Relaxed structures: Fm-3m ScS(100) on Fm-3m NiSi2(110)

3 cells of ScS(100) on 2 of NiSi2(110), with [011] along [1-10]; the film is strained by +3.3% and −2.6% in the plane and +0.1% along its normal. The learned potential PET-MAD placed the film on the substrate, for up to three pairs of terminations. DFT then relaxed up to 6 Å on each side of the interface, with the rest of the substrate held and the rest of the film rigid, and the same atoms of each slab alone.

The interface (14 Ni, 15 S, 15 Sc and 28 Si atoms), relaxed in r2SCAN+rVV10:
72
Lattice="3.8004 0 0 0 10.7491 0 0 0 38.4" pbc="T T F"
Si 1.904 1.429 6.774
Si 1.905 3.952 6.772
Si 1.904 6.804 6.774
Si 1.905 9.327 6.772
Ni 0.003 0.004 6.884
Ni 0.003 5.379 6.884
Si 0.003 1.353 8.671
Si 0.002 4.027 8.67
Si 0.003 6.728 8.671
Si 0.002 9.401 8.67
Ni 1.902 2.69 8.823
Ni 1.902 8.064 8.823
Ni 0 0.001 10.614
Si 1.901 1.33 10.621
Si 1.9 4.046 10.622
Ni 0 5.376 10.614
Si 1.901 6.704 10.621
Si 1.9 9.421 10.622
Si 0 1.344 12.5
Ni 1.9 2.687 12.5
Si 0 4.031 12.5
Si 0 6.718 12.5
Ni 1.9 8.062 12.5
Si 0 9.405 12.5
Ni 3.799 0.052 14.379
Ni 3.799 5.321 14.38
Si 1.899 6.675 14.363
Si 1.899 9.446 14.364
Si 1.898 1.389 14.467
Si 1.898 3.984 14.468
Si 3.798 6.739 16.224
Ni 1.897 8.06 16.151
Si 3.798 9.382 16.223
Si 3.796 1.296 16.415
Ni 1.896 2.685 16.422
Si 3.796 4.075 16.414
Ni 3.796 5.566 18.149
Ni 3.796 10.553 18.149
Si 1.896 6.826 18.165
Si 1.896 9.293 18.165
Si 1.897 1.202 18.355
Si 1.897 4.167 18.355
Sc 3.79 8.051 20.174
Sc 3.783 0.845 20.698
Sc 3.783 4.51 20.692
S 1.884 6.32 21.232
S 1.884 9.783 21.232
S 1.88 2.678 21.323
S 3.78 0.872 23.73
S 3.78 4.478 23.731
Sc 1.879 2.674 23.817
Sc 1.88 6.278 23.784
S 3.78 8.049 23.791
Sc 1.88 9.821 23.784
Sc 3.78 0.883 26.395
S 1.88 2.675 26.395
Sc 3.78 4.466 26.395
S 1.88 6.258 26.395
Sc 3.78 8.049 26.395
S 1.88 9.841 26.395
S 3.78 0.879 28.938
S 3.78 4.462 28.938
S 3.78 8.045 28.938
Sc 1.882 2.671 29.019
Sc 1.882 6.254 29.019
Sc 1.882 9.837 29.019
Sc 3.781 0.878 31.398
Sc 3.781 4.461 31.398
Sc 3.781 8.044 31.398
S 1.881 2.67 31.696
S 1.881 6.253 31.696
S 1.881 9.836 31.696

The strained slab of Fm-3m ScS(100) alone (15 S and 15 Sc atoms), relaxed in r2SCAN+rVV10:
30
Lattice="3.8004 0 0 0 10.7491 0 0 0 24" pbc="T T F"
S 1.878 2.671 6.66
S 1.878 6.254 6.66
S 1.878 9.837 6.66
Sc 3.778 0.88 7.004
Sc 3.778 4.463 7.004
Sc 3.778 8.046 7.004
Sc 1.879 2.672 9.355
Sc 1.879 6.255 9.355
Sc 1.879 9.838 9.355
S 3.779 0.88 9.462
S 3.779 4.463 9.462
S 3.779 8.046 9.462
Sc 3.779 0.883 12.003
S 1.879 2.675 12.003
Sc 3.779 4.466 12.003
S 1.879 6.258 12.003
Sc 3.779 8.049 12.003
S 1.879 9.841 12.003
S 3.779 0.879 14.545
S 3.779 4.462 14.545
S 3.779 8.045 14.545
Sc 1.881 2.671 14.626
Sc 1.881 6.254 14.626
Sc 1.881 9.837 14.626
Sc 3.78 0.878 17.006
Sc 3.78 4.461 17.006
Sc 3.78 8.044 17.006
S 1.88 2.67 17.303
S 1.88 6.253 17.303
S 1.88 9.836 17.303
